Relaxed structures from a DFT study of an adlayer of (CH3)3CN on Mo(321)

They can include metastable forms and reference structures, such as a clean host or a free molecule. Learned potentials proposed many of the starting structures, and made any amorphous part.

A slab (C20H45Mo66N5), relaxed in rev-vdW-DF2 with the first 30 atoms held:
136
Lattice="9.9571 0 0 -1.9914 11.1768 0 0 0 27.5" pbc="T T F"
Mo 0 0 6
Mo 7.966 1.863 6
Mo 5.974 3.726 6
Mo 3.983 5.588 6
Mo 1.991 7.451 6
Mo 0 9.314 6
Mo 2.987 0.532 6.841
Mo 0.996 2.395 6.841
Mo 8.961 4.258 6.841
Mo 6.97 6.121 6.841
Mo 4.978 7.983 6.841
Mo 2.987 9.846 6.841
Mo 5.974 1.065 7.683
Mo 3.983 2.927 7.683
Mo 1.991 4.79 7.683
Mo 0 6.653 7.683
Mo 7.966 8.516 7.683
Mo 5.974 10.379 7.683
Mo 8.961 1.597 8.525
Mo 6.97 3.46 8.525
Mo 4.978 5.322 8.525
Mo 2.987 7.185 8.525
Mo 0.996 9.048 8.525
Mo -0.996 10.911 8.525
Mo 3.983 0.266 9.366
Mo 1.991 2.129 9.366
Mo 0 3.992 9.366
Mo 7.966 5.854 9.366
Mo 5.974 7.717 9.366
Mo 3.983 9.58 9.366
Mo 6.975 0.803 10.204
Mo 4.999 2.664 10.185
Mo 2.995 4.529 10.225
Mo 1.012 6.377 10.21
Mo -0.976 8.252 10.224
Mo 6.986 10.126 10.206
Mo 0.027 1.317 11.013
Mo 6.003 5.041 11.042
Mo 7.991 3.166 11.072
Mo 4.017 6.908 11.063
Mo 2.031 8.76 11.076
Mo 0.029 10.618 11.071
Mo 7.004 7.485 11.837
Mo 4.992 0.022 11.896
Mo 3.006 1.84 11.885
Mo 0.995 3.713 11.902
Mo -0.982 5.607 11.913
Mo 5 9.32 11.926
Mo 8.025 0.462 12.726
Mo 3.975 4.166 12.699
Mo 6.017 2.341 12.777
Mo 1.995 6.117 12.833
Mo 0 7.957 12.776
Mo 7.984 9.787 12.765
Mo 6.922 4.888 13.42
Mo 0.964 1.083 13.492
Mo 8.978 2.88 13.468
Mo 4.984 6.699 13.456
Mo 3.007 8.615 13.517
Mo 1.041 10.345 13.502
Mo 3.86 1.549 14.337
Mo 1.952 3.488 14.253
Mo -0.159 5.313 14.372
Mo 7.909 7.176 14.431
Mo 6.031 9.044 14.409
N 3.159 6.75 14.463
Mo 4.151 10.97 14.462
N 5.788 1.821 14.882
H 5.398 4.221 14.869
N 2.249 0.464 15.029
H 8.386 3.143 15.461
H 3.526 4.353 15.575
H 7.019 4.702 15.637
C 6.084 4.109 15.751
H 8.128 1.365 15.861
H 1.729 4.753 15.926
N -1.091 6.207 15.949
C 3.081 6.457 15.904
H 7.837 10.636 15.918
C 6.337 2.63 16
H -0.824 9.425 15.969
N 5.194 10.112 15.97
C 7.844 2.393 16.113
H 5.26 6.38 16.088
H 1.014 7.077 16.081
C 2.814 4.975 16.165
H 2.204 8.38 16.216
C 1.835 0.244 16.433
H 0.469 1.941 16.416
C 1.998 7.333 16.496
H 4.511 7.918 16.484
C -1.211 10.331 16.464
H 5.554 4.584 16.58
C 4.388 6.837 16.575
H 1.476 10.058 16.812
C 1.303 1.555 17.024
H 2.104 2.315 17.032
H 6.83 8.446 17.011
H 8.23 2.641 17.112
H 4.523 2.611 17.17
H -0.081 4.089 17.215
H 2.943 4.696 17.222
H 3.783 0.557 17.303
C 5.57 2.283 17.284
C 1.03 10.951 17.264
C -1.024 6.055 17.438
H 5.574 1.209 17.471
C 5.346 10.017 17.47
H -1.468 10.085 17.5
H 6.758 6.202 17.632
H 4.376 6.553 17.641
H 1.977 7.258 17.593
H -0.012 8.024 17.558
H 8.935 0.346 17.665
H 1.018 5.348 17.835
H 3.45 8.957 17.836
H 7.395 4.548 17.854
C -0.009 4.976 17.861
C 6.258 8.832 17.872
C 7.585 5.612 18.036
C 7.975 0.091 18.115
H 7.326 0.961 18.074
H 0.956 1.421 18.062
H 3.355 10.702 18.094
H 5.993 2.802 18.16
C -0.657 7.38 18.155
C 4.001 9.828 18.195
H 5.691 8.003 18.305
H 0.721 10.713 18.296
H 8.401 7.946 18.4
H 6.974 9.155 18.638
H -0.214 4.664 18.898
H 7.616 5.761 19.128
H -0.142 7.154 19.104
H 6.155 11.044 19.18
H 4.198 9.686 19.271

A slab (C20H45Mo66N5), relaxed in rev-vdW-DF2 with the first 30 atoms held:
136
Lattice="9.9571 0 0 -1.9914 11.1768 0 0 0 27.5" pbc="T T F"
Mo 0 0 6
Mo 7.966 1.863 6
Mo 5.974 3.726 6
Mo 3.983 5.588 6
Mo 1.991 7.451 6
Mo 0 9.314 6
Mo 2.987 0.532 6.841
Mo 0.996 2.395 6.841
Mo 8.961 4.258 6.841
Mo 6.97 6.121 6.841
Mo 4.978 7.983 6.841
Mo 2.987 9.846 6.841
Mo 5.974 1.065 7.683
Mo 3.983 2.927 7.683
Mo 1.991 4.79 7.683
Mo 0 6.653 7.683
Mo 7.966 8.516 7.683
Mo 5.974 10.379 7.683
Mo 8.961 1.597 8.525
Mo 6.97 3.46 8.525
Mo 4.978 5.322 8.525
Mo 2.987 7.185 8.525
Mo 0.996 9.048 8.525
Mo -0.996 10.911 8.525
Mo 3.983 0.266 9.366
Mo 1.991 2.129 9.366
Mo 0 3.992 9.366
Mo 7.966 5.854 9.366
Mo 5.974 7.717 9.366
Mo 3.983 9.58 9.366
Mo 6.98 0.807 10.209
Mo 4.994 2.658 10.192
Mo 2.996 4.525 10.245
Mo 1.012 6.378 10.206
Mo -0.974 8.253 10.222
Mo 6.992 10.128 10.199
Mo 0.041 1.302 11.032
Mo 6.002 5.036 11.046
Mo 7.984 3.168 11.061
Mo 4.018 6.906 11.063
Mo 2.045 8.755 11.066
Mo 0.038 10.621 11.074
Mo 6.998 7.485 11.831
Mo 5.002 0.017 11.88
Mo 2.985 1.85 11.914
Mo 0.965 3.704 11.9
Mo -0.986 5.613 11.908
Mo 5.013 9.316 11.919
Mo 8.019 0.461 12.708
Mo 3.961 4.156 12.723
Mo 5.997 2.343 12.793
Mo 1.995 6.111 12.827
Mo 0.012 7.939 12.757
Mo 8.01 9.791 12.765
Mo 8.943 2.91 13.434
Mo 6.925 4.869 13.426
Mo 1.102 10.335 13.439
Mo 4.986 6.694 13.456
Mo 3.032 8.603 13.512
Mo 0.939 1.067 13.552
Mo 1.826 3.492 14.29
Mo 3.834 1.514 14.351
Mo -0.156 5.302 14.386
Mo 7.9 7.199 14.388
Mo 6.044 9.054 14.419
Mo 4.158 10.973 14.445
N 3.151 6.734 14.454
N 5.761 1.787 14.892
H 5.238 4.234 15.004
N 2.087 1.661 15.34
H 8.303 2.994 15.548
H 9.661 0.509 15.553
H 6.959 4.63 15.557
H -1.045 10.387 15.554
H 3.401 4.385 15.686
C 6.005 4.091 15.792
N -1.062 6.252 15.909
C 3.033 6.511 15.906
C 6.226 2.608 16.041
H 1.624 4.822 16.009
H 0.992 7.228 16.013
N 5.219 10.158 15.971
H 5.191 6.34 16.091
H 2.228 8.498 16.093
C 0.502 0.025 16.156
H 7.979 1.323 16.158
C 2.707 5.053 16.24
C 7.712 2.375 16.272
C 1.981 7.472 16.42
H 4.529 7.93 16.435
C 1.584 1.005 16.585
C 4.353 6.861 16.571
H 1.162 10.686 16.596
H 5.637 4.598 16.688
H 0.287 2.682 16.995
H 7.975 10.721 17.009
H 4.323 2.625 17.056
H -1.432 8.506 17.13
H 6.415 8.286 17.165
C 2.643 0.177 17.312
C 5.348 2.269 17.255
H 8.03 2.738 17.261
H 2.826 4.828 17.311
H 5.303 1.192 17.429
C -1.079 6.378 17.395
H 6.689 6.361 17.417
H 3.04 10.408 17.366
C 1.045 2.085 17.518
H 1.953 7.466 17.518
C 5.193 10.078 17.484
H 4.344 6.622 17.647
H 0.187 8.152 17.725
H 3.385 0.803 17.816
H 1.858 2.756 17.836
H -0.182 4.442 17.817
C -0.86 7.851 17.796
H 7.442 4.816 17.882
H 0.983 5.783 17.913
H 3.465 8.793 17.938
H 8.678 0.467 17.983
C 7.523 5.908 17.954
C 6.12 8.952 17.983
C 3.75 9.844 17.979
C -0.048 5.491 18.11
H 0.168 10.723 18.075
H 7.003 0.993 18.23
H 5.709 2.773 18.167
C 7.678 0.142 18.276
H 0.595 1.644 18.422
H 7.041 9.366 18.409
H -1.187 8.019 18.834
H 5.641 8.352 18.773
H 7.444 6.182 19.018
H 3.646 10.171 19.027
H -0.208 5.559 19.198
H 5.738 11.006 19.332

A slab (C20H45Mo66N5), relaxed in rev-vdW-DF2 with the first 30 atoms held:
136
Lattice="9.9571 0 0 -1.9914 11.1768 0 0 0 27.5" pbc="T T F"
Mo 0 0 6
Mo 7.966 1.863 6
Mo 5.974 3.726 6
Mo 3.983 5.588 6
Mo 1.991 7.451 6
Mo 0 9.314 6
Mo 2.987 0.532 6.841
Mo 0.996 2.395 6.841
Mo 8.961 4.258 6.841
Mo 6.97 6.121 6.841
Mo 4.978 7.983 6.841
Mo 2.987 9.846 6.841
Mo 5.974 1.065 7.683
Mo 3.983 2.927 7.683
Mo 1.991 4.79 7.683
Mo 0 6.653 7.683
Mo 7.966 8.516 7.683
Mo 5.974 10.379 7.683
Mo 8.961 1.597 8.525
Mo 6.97 3.46 8.525
Mo 4.978 5.322 8.525
Mo 2.987 7.185 8.525
Mo 0.996 9.048 8.525
Mo -0.996 10.911 8.525
Mo 3.983 0.266 9.366
Mo 1.991 2.129 9.366
Mo 0 3.992 9.366
Mo 7.966 5.854 9.366
Mo 5.974 7.717 9.366
Mo 3.983 9.58 9.366
Mo 6.98 0.807 10.208
Mo 4.995 2.658 10.191
Mo 2.997 4.525 10.245
Mo 1.012 6.377 10.206
Mo -0.974 8.252 10.221
Mo 6.992 10.128 10.199
Mo 0.041 1.301 11.031
Mo 6.003 5.035 11.045
Mo 7.984 3.168 11.061
Mo 4.019 6.905 11.063
Mo 2.045 8.755 11.066
Mo 0.039 10.62 11.074
Mo 6.999 7.484 11.83
Mo 5.003 0.016 11.88
Mo 2.986 1.849 11.913
Mo 0.966 3.704 11.9
Mo -0.985 5.612 11.909
Mo 5.014 9.315 11.918
Mo 8.021 0.46 12.707
Mo 3.962 4.155 12.723
Mo 5.998 2.342 12.792
Mo 1.996 6.11 12.827
Mo 0.013 7.939 12.757
Mo 8.012 9.79 12.764
Mo 8.945 2.91 13.433
Mo 6.926 4.869 13.427
Mo 1.104 10.334 13.439
Mo 4.987 6.693 13.455
Mo 3.033 8.602 13.513
Mo 0.941 1.066 13.55
Mo 3.837 1.514 14.349
Mo 1.828 3.489 14.291
Mo -0.154 5.301 14.386
Mo 7.903 7.197 14.389
Mo 6.046 9.053 14.417
Mo 4.16 10.972 14.444
N 3.153 6.732 14.455
N 5.764 1.786 14.892
H 5.253 4.232 14.995
N 2.088 1.656 15.337
H 8.312 2.988 15.546
H 9.662 0.504 15.562
H 6.97 4.627 15.563
H -1.047 10.381 15.55
H 3.41 4.382 15.68
C 6.015 4.089 15.79
N -1.061 6.249 15.911
C 3.039 6.506 15.906
C 6.233 2.606 16.04
H 1.633 4.815 16.009
H 0.996 7.218 16.02
N 5.224 10.158 15.969
H 5.197 6.338 16.087
H 2.229 8.491 16.1
C 0.506 0.018 16.158
H 7.983 1.317 16.156
C 2.716 5.047 16.238
C 7.718 2.369 16.27
C 1.985 7.463 16.425
H 4.533 7.928 16.433
C 1.593 0.995 16.583
C 4.36 6.858 16.568
H 1.169 10.673 16.575
H 5.637 4.595 16.682
H 0.297 2.668 17.011
H 7.985 10.713 17.014
H 4.331 2.623 17.058
H -1.412 8.5 17.138
H 6.424 8.285 17.156
C 2.657 0.162 17.297
C 5.356 2.267 17.256
H 8.038 2.732 17.259
H 2.839 4.819 17.308
H 5.313 1.191 17.431
C -1.077 6.368 17.397
H 6.691 6.358 17.424
H 3.047 10.393 17.359
C 1.061 2.071 17.525
H 1.961 7.453 17.524
C 5.201 10.075 17.482
H 4.353 6.618 17.645
H 0.198 8.132 17.747
H 3.404 0.786 17.796
H 1.875 2.743 17.837
H -0.187 4.427 17.806
C -0.851 7.838 17.806
H 7.44 4.808 17.881
H 0.985 5.762 17.906
H 3.479 8.785 17.946
H 8.684 0.466 17.983
C 7.525 5.9 17.957
C 6.132 8.95 17.975
C 3.758 9.838 17.978
C -0.048 5.473 18.105
H 0.188 10.706 18.062
H 7.009 0.988 18.235
H 5.719 2.773 18.166
C 7.685 0.138 18.277
H 0.621 1.625 18.431
H 7.054 9.366 18.395
H -1.187 8.004 18.841
H 5.657 8.35 18.767
H 7.449 6.17 19.022
H 3.651 10.174 19.023
H -0.205 5.537 19.194
H 5.747 10.998 19.331

A slab (C20H45Mo66N5), relaxed in rev-vdW-DF2 with the first 30 atoms held:
136
Lattice="9.9571 0 0 -1.9914 11.1768 0 0 0 27.5" pbc="T T F"
Mo 0 0 6
Mo 7.966 1.863 6
Mo 5.974 3.726 6
Mo 3.983 5.588 6
Mo 1.991 7.451 6
Mo 0 9.314 6
Mo 2.987 0.532 6.841
Mo 0.996 2.395 6.841
Mo 8.961 4.258 6.841
Mo 6.97 6.121 6.841
Mo 4.978 7.983 6.841
Mo 2.987 9.846 6.841
Mo 5.974 1.065 7.683
Mo 3.983 2.927 7.683
Mo 1.991 4.79 7.683
Mo 0 6.653 7.683
Mo 7.966 8.516 7.683
Mo 5.974 10.379 7.683
Mo 8.961 1.597 8.525
Mo 6.97 3.46 8.525
Mo 4.978 5.322 8.525
Mo 2.987 7.185 8.525
Mo 0.996 9.048 8.525
Mo -0.996 10.911 8.525
Mo 3.983 0.266 9.366
Mo 1.991 2.129 9.366
Mo 0 3.992 9.366
Mo 7.966 5.854 9.366
Mo 5.974 7.717 9.366
Mo 3.983 9.58 9.366
Mo 6.979 0.803 10.214
Mo 4.988 2.686 10.206
Mo 2.997 4.526 10.237
Mo 1.019 6.378 10.207
Mo -0.981 8.25 10.248
Mo 6.979 10.114 10.181
Mo 0.034 1.306 11.033
Mo 7.98 3.184 11.051
Mo 6.014 5.044 11.066
Mo 4.026 6.889 11.091
Mo 2.03 8.754 11.069
Mo 0.034 10.615 11.055
Mo 4.977 0.049 11.821
Mo 2.989 1.858 11.921
Mo 1.012 3.715 11.861
Mo -0.968 5.585 11.917
Mo 7.003 7.445 11.901
Mo 4.996 9.324 11.904
Mo 7.964 0.498 12.716
Mo 5.993 2.362 12.744
Mo 4.002 4.13 12.773
Mo 0.071 7.89 12.768
Mo 7.951 9.864 12.757
Mo 2.033 6.039 12.868
Mo 9.012 2.887 13.403
Mo 0.962 1.142 13.468
Mo 4.933 6.642 13.515
Mo 2.998 8.637 13.474
Mo 0.987 10.355 13.468
Mo 6.93 4.856 13.579
Mo -0.076 5.133 14.286
Mo 7.926 7.392 14.325
N -0.714 9.198 14.344
Mo 3.921 10.979 14.337
Mo 3.955 1.501 14.396
Mo 5.869 9.1 14.357
Mo 1.972 3.296 14.476
N 3.084 6.853 14.521
N 8.08 5.615 15.292
H 5.787 4.374 15.393
H 7.536 10.849 15.404
H 7.132 3.168 15.483
H 1.169 0.538 15.632
H 0.771 7.028 15.632
C -0.732 9.549 15.815
N 5.137 10.272 15.809
N 2.973 2.333 15.998
C 6.587 3.946 16.05
C 2.88 6.675 15.975
H 1.247 8.792 15.951
H 1.187 10.56 16.044
C -1.47 10.866 15.962
H 3.457 4.567 16.065
H 1.199 5.32 16.072
H 4.769 5.749 16.22
H 7.46 8.298 16.242
C 1.409 6.403 16.277
H 3.031 8.836 16.321
C 0.68 9.627 16.355
C 3.73 5.543 16.49
H 9.183 3.581 16.641
C 7.559 5 16.55
H -0.867 7.52 16.612
C -1.435 8.455 16.606
H 8.642 1.123 16.659
C 3.373 7.894 16.748
H 4.469 7.928 16.707
H 6.973 1.663 16.789
H 6.032 3.438 16.839
H 5.104 0.175 17.039
H 6.253 6.708 16.997
H -1.708 11.084 17.008
C 7.721 1.004 17.238
C 5.177 10.747 17.214
C 8.68 4.299 17.308
H 1.148 6.577 17.334
C 2.887 2.367 17.502
C 6.898 5.991 17.519
H 0.697 9.568 17.454
H 0.782 2.816 17.571
H 1.802 4.277 17.606
H 3.654 5.507 17.587
H -0.535 5.021 17.678
H 8.383 8.748 17.655
H 3.057 7.824 17.802
C 3.755 10.858 17.787
H 1.659 0.586 17.878
H 5.013 2.171 17.928
H 4.468 3.863 17.887
H 3.41 0.284 17.97
C 1.717 3.245 17.953
H 5.769 8.796 18.046
H 7.655 6.549 18.086
H 3.32 9.89 18.05
H 7.056 10.029 18.094
C 2.621 1.006 18.172
C 4.189 2.85 18.17
H 8.277 3.751 18.174
H 6.283 5.439 18.247
C 5.98 9.865 18.185
H 7.901 1.331 18.277
H 5.763 0.299 18.698
H 1.654 3.267 19.054
H 5.704 10.129 19.219
H 2.589 1.165 19.262
H 4.056 2.836 19.264

A slab (C24H54Mo66N6), relaxed in rev-vdW-DF2 with the first 30 atoms held:
150
Lattice="9.9571 0 0 -1.9914 11.1768 0 0 0 27.5" pbc="T T F"
Mo 0 0 6
Mo 7.966 1.863 6
Mo 5.974 3.726 6
Mo 3.983 5.588 6
Mo 1.991 7.451 6
Mo 0 9.314 6
Mo 2.987 0.532 6.841
Mo 0.996 2.395 6.841
Mo 8.961 4.258 6.841
Mo 6.97 6.121 6.841
Mo 4.978 7.983 6.841
Mo 2.987 9.846 6.841
Mo 5.974 1.065 7.683
Mo 3.983 2.927 7.683
Mo 1.991 4.79 7.683
Mo 0 6.653 7.683
Mo 7.966 8.516 7.683
Mo 5.974 10.379 7.683
Mo 8.961 1.597 8.525
Mo 6.97 3.46 8.525
Mo 4.978 5.322 8.525
Mo 2.987 7.185 8.525
Mo 0.996 9.048 8.525
Mo -0.996 10.911 8.525
Mo 3.983 0.266 9.366
Mo 1.991 2.129 9.366
Mo 0 3.992 9.366
Mo 7.966 5.854 9.366
Mo 5.974 7.717 9.366
Mo 3.983 9.58 9.366
Mo 6.984 0.805 10.188
Mo 4.983 2.675 10.232
Mo 3.001 4.531 10.188
Mo 1 6.4 10.232
Mo -0.982 8.256 10.188
Mo 6.975 10.126 10.232
Mo 0.037 1.307 11.063
Mo 8.001 3.167 11.068
Mo 6.011 5.032 11.063
Mo 4.018 6.893 11.068
Mo 2.028 8.758 11.063
Mo 0.035 10.618 11.068
Mo 3.013 1.891 11.838
Mo -0.969 5.616 11.838
Mo 5.005 9.342 11.838
Mo 5.015 -0.001 11.911
Mo 1.032 3.725 11.911
Mo 7.007 7.451 11.911
Mo 5.979 2.269 12.745
Mo 1.996 5.995 12.745
Mo 7.97 9.72 12.745
Mo 7.969 0.471 12.834
Mo 3.986 4.196 12.834
Mo 0.004 7.922 12.834
Mo 1.009 1.087 13.474
Mo 8.956 3.031 13.458
Mo 6.984 4.812 13.474
Mo 4.973 6.757 13.458
Mo 3.001 8.538 13.474
Mo 0.991 10.482 13.458
N 9.07 1.192 14.406
Mo 3.976 1.514 14.402
Mo 1.954 3.383 14.431
N 5.087 4.918 14.406
Mo -0.007 5.24 14.402
Mo 7.928 7.108 14.431
N 1.104 8.643 14.406
Mo 5.967 8.965 14.402
Mo 3.945 10.834 14.432
H 1.046 0.333 15.749
H 7.02 4.059 15.748
H 3.037 7.784 15.749
C 9.024 1.111 15.872
H 7.274 2.271 15.916
C 5.041 4.837 15.872
H 3.29 5.996 15.916
C 1.058 8.562 15.872
H -0.692 9.722 15.916
N 4.933 0.523 15.994
H 4.769 2.708 16.017
H 8.793 3.239 16.021
N 0.95 4.249 15.994
H 0.785 6.433 16.017
H 4.81 6.965 16.021
N 6.924 7.974 15.993
H 6.76 10.159 16.017
H 0.827 10.69 16.021
H 3.211 3.714 16.145
H -0.772 7.44 16.145
H 5.202 11.165 16.145
H 0.971 2.014 16.323
H 6.945 5.74 16.323
H 2.962 9.465 16.323
C 0.489 1.034 16.383
C 8.279 2.325 16.351
C 4.295 3.642 16.372
C 6.463 4.76 16.382
C 4.296 6.051 16.351
C 0.311 7.367 16.372
C 2.48 8.485 16.383
C 0.313 9.776 16.351
C 6.286 11.093 16.372
H 2.93 1.816 16.971
H 8.905 5.541 16.971
H 4.922 9.267 16.971
H 0.555 0.673 17.419
H 8.19 2.354 17.442
H 6.529 4.399 17.418
H 4.207 6.08 17.442
H 2.546 8.124 17.419
H 0.224 9.805 17.442
C 4.748 0.678 17.499
H 4.34 3.608 17.469
C 0.765 4.404 17.499
H 0.356 7.333 17.469
C 6.739 8.13 17.499
H 6.331 11.059 17.469
H 6.08 2.45 17.583
H 2.097 6.176 17.583
H 8.071 9.901 17.582
C 3.377 1.302 17.826
C -0.605 5.027 17.826
C 5.369 8.753 17.826
H 2.657 0.539 18.145
C 5.864 1.541 18.134
H 8.632 4.265 18.145
C 1.881 5.266 18.134
H 4.648 7.99 18.145
C 7.855 8.992 18.134
H 6.791 0.964 18.223
H 2.808 4.69 18.223
H -1.175 8.415 18.223
H -0.061 2.482 18.256
H 5.913 6.208 18.256
H 1.93 9.933 18.256
H 1.708 2.592 18.367
C 0.782 3.154 18.417
H 7.682 6.318 18.367
C 6.756 6.879 18.417
H 3.7 10.043 18.367
C 2.773 10.605 18.417
H 3.479 2.012 18.659
H -0.504 5.737 18.659
H 5.47 9.462 18.659
H 5.559 1.822 19.155
H 1.576 5.548 19.155
H 7.55 9.274 19.154
H 0.687 3.537 19.447
H 6.662 7.263 19.446
H 2.679 10.988 19.447

A slab (C24H54Mo66N6), relaxed in rev-vdW-DF2 with the first 30 atoms held:
150
Lattice="9.9571 0 0 -1.9914 11.1768 0 0 0 27.5" pbc="T T F"
Mo 0 0 6
Mo 7.966 1.863 6
Mo 5.974 3.726 6
Mo 3.983 5.588 6
Mo 1.991 7.451 6
Mo 0 9.314 6
Mo 2.987 0.532 6.841
Mo 0.996 2.395 6.841
Mo 8.961 4.258 6.841
Mo 6.97 6.121 6.841
Mo 4.978 7.983 6.841
Mo 2.987 9.846 6.841
Mo 5.974 1.065 7.683
Mo 3.983 2.927 7.683
Mo 1.991 4.79 7.683
Mo 0 6.653 7.683
Mo 7.966 8.516 7.683
Mo 5.974 10.379 7.683
Mo 8.961 1.597 8.525
Mo 6.97 3.46 8.525
Mo 4.978 5.322 8.525
Mo 2.987 7.185 8.525
Mo 0.996 9.048 8.525
Mo -0.996 10.911 8.525
Mo 3.983 0.266 9.366
Mo 1.991 2.129 9.366
Mo 0 3.992 9.366
Mo 7.966 5.854 9.366
Mo 5.974 7.717 9.366
Mo 3.983 9.58 9.366
Mo 6.992 0.791 10.197
Mo 4.995 2.67 10.221
Mo 3.009 4.53 10.182
Mo 1.009 6.392 10.21
Mo -0.983 8.254 10.183
Mo 6.982 10.119 10.23
Mo 4.018 6.885 11.04
Mo 2.014 8.752 11.047
Mo 0.031 10.624 11.047
Mo 0.049 1.321 11.069
Mo 8.016 3.175 11.06
Mo 6.014 5.022 11.062
Mo 3.024 1.896 11.867
Mo 1.031 3.74 11.921
Mo -0.993 5.626 11.869
Mo 6.973 7.457 11.904
Mo 4.974 9.318 11.87
Mo 3.019 11.173 11.899
Mo 6.02 2.3 12.708
Mo 2.019 6.017 12.709
Mo 7.942 9.73 12.734
Mo 7.996 0.472 12.818
Mo 4.028 4.195 12.827
Mo 0.017 7.928 12.771
Mo 4.964 6.691 13.414
Mo 2.992 8.519 13.446
Mo 0.976 10.437 13.409
Mo 1.054 1.124 13.48
Mo 8.968 3.028 13.47
Mo 7.031 4.808 13.496
N 9.099 1.215 14.407
Mo 4.086 1.573 14.421
Mo 5.915 8.996 14.421
Mo 3.885 10.843 14.395
Mo 1.954 3.521 14.49
Mo 0.084 5.322 14.47
Mo 7.833 7.226 14.465
N -0.141 7.37 14.826
N 3.953 3.591 14.901
H 2.211 7.15 14.998
H 6.43 3.44 15.133
H -0.793 9.696 15.176
H 6.547 5.303 15.454
H 4.686 6.49 15.481
H 2.544 8.934 15.466
H 0.926 10.301 15.493
H 1.235 0.511 15.703
H 3.057 5.702 15.709
C 2.031 7.968 15.739
C 6.159 4.295 15.799
C 0.101 9.605 15.814
C 9.099 1.043 15.861
C 0.531 8.151 15.892
H 7.27 10.079 15.94
H 5.543 10.708 15.944
N 4.907 0.521 15.983
C 4.651 4.326 15.985
C 4.093 5.728 16.046
N 6.848 7.901 16.028
H 7.186 1.931 16.139
H 8.551 3.102 16.141
N 0.957 4.367 16.083
C 6.599 10.878 16.289
C 0.578 1.111 16.358
H 0.951 2.138 16.359
C 8.218 2.107 16.47
H 6.704 4.127 16.734
H 2.532 7.657 16.658
H -0.162 10.014 16.796
H 4.49 8.065 16.94
H 8.795 5.277 17.017
H 4.11 6.117 17.068
H 2.859 1.439 17.164
H 4.778 2.623 17.202
H 0.398 6.563 17.248
H -1.026 7.581 17.206
C 0.061 7.582 17.206
C 4.345 3.613 17.281
H 3.301 9.419 17.321
H 0.679 0.689 17.368
H 3.266 3.523 17.395
H 6.569 10.83 17.381
C 4.699 0.316 17.47
C 6.559 7.938 17.508
H 8.24 2.06 17.567
C 0.754 4.4 17.606
H 1.578 9.647 17.598
H 5.126 9.558 17.636
H 5.799 5.899 17.745
H 2.172 6.141 17.667
C 5.152 8.474 17.708
H 8.146 9.501 17.84
C 2.57 10.017 17.839
C -0.702 4.822 17.903
C 3.392 0.96 17.988
H 7.53 6.065 18.043
H 6.801 0.261 18.101
H 0.442 8.127 18.082
H 6.116 1.889 18.167
H 8.638 3.963 18.19
H 4.772 4.128 18.157
C 6.569 6.549 18.156
C 5.891 0.83 18.314
H 0.109 2.395 18.332
C 1.78 5.357 18.311
H 2.726 0.202 18.428
H 1.872 2.636 18.39
C 7.506 8.82 18.405
C 0.905 3.126 18.48
H 2.633 4.793 18.699
H -0.737 5.533 18.738
H 4.757 8.205 18.702
H 3.583 1.706 18.769
H 2.709 9.891 18.925
H 8.158 8.198 19.031
H 6.888 9.425 19.089
H 1.292 5.834 19.174
H 6.369 6.665 19.235
H 5.646 0.682 19.378
H 0.816 3.478 19.522
